Relaxed point defects in CuGaSe2 (I-42d)

Each is one defect in a periodic cell, named by the atoms that it adds and removes. Nearby atoms may have rearranged, and its site needn't be the most stable one. Unless it was free, the lattice is the bulk crystal's, which may come from another functional.

One interstitial Cu atom (Cu13Ga12Se24, charge +1), relaxed in r2SCAN:
49
Lattice="2.8038 -8.4114 -5.5507 2.8038 8.4114 -5.5507 8.4114 -2.8038 5.5507" pbc="T T T"
Cu 5.624 -2.804 -8.336
Cu 5.599 2.78 -8.309
Se 7.006 -1.41 -6.959
Se 4.25 -4.196 -6.942
Se 4.174 1.45 -6.909
Cu 2.809 -8.394 -5.554
Ga 5.617 -5.649 -5.558
Cu 2.821 -2.837 -5.576
Ga 5.618 0.015 -5.575
Cu 8.406 -2.764 -5.547
Ga 11.199 -0.006 -5.546
Cu 8.4 2.772 -5.544
Se 4.186 -7.012 -4.16
Se 7.026 -4.21 -4.207
Se 4.176 -1.407 -4.214
Se 4.178 4.209 -4.181
Se 12.663 -4.166 -4.143
Se 9.779 -1.383 -4.137
Se 7.029 1.386 -4.146
Ga 5.526 -2.881 -2.868
Ga 5.616 -8.422 -2.797
Ga 11.225 -2.776 -2.774
Ga 5.613 2.82 -2.8
Cu 8.314 -5.54 -2.712
Cu 2.909 -0.063 -2.712
Cu 8.41 0.004 -2.689
Se 9.785 -9.852 -1.383
Se 6.999 -7.006 -1.386
Se 4.2 -4.253 -1.39
Se 9.849 -4.254 -1.413
Se 6.979 -1.491 -1.432
Se 1.414 -1.365 -1.383
Se 4.255 1.381 -1.388
Se 9.835 1.501 -1.419
Se 6.981 4.275 -1.407
Ga 8.403 -2.909 -0.033
Ga 2.814 -2.811 -0.015
Cu 5.691 -0.005 0.004
Cu 8.417 -0.005 0.01
Cu 11.121 0.015 0.016
Ga 8.422 2.936 -0.015
Se 9.863 -7.033 1.364
Se 6.971 -4.227 1.379
Se 9.812 -1.47 1.437
Se 4.238 -1.398 1.36
Se 7.013 1.467 1.427
Ga 8.508 -5.555 2.691
Cu 5.6 -2.801 2.751
Ga 8.408 -0.004 2.865
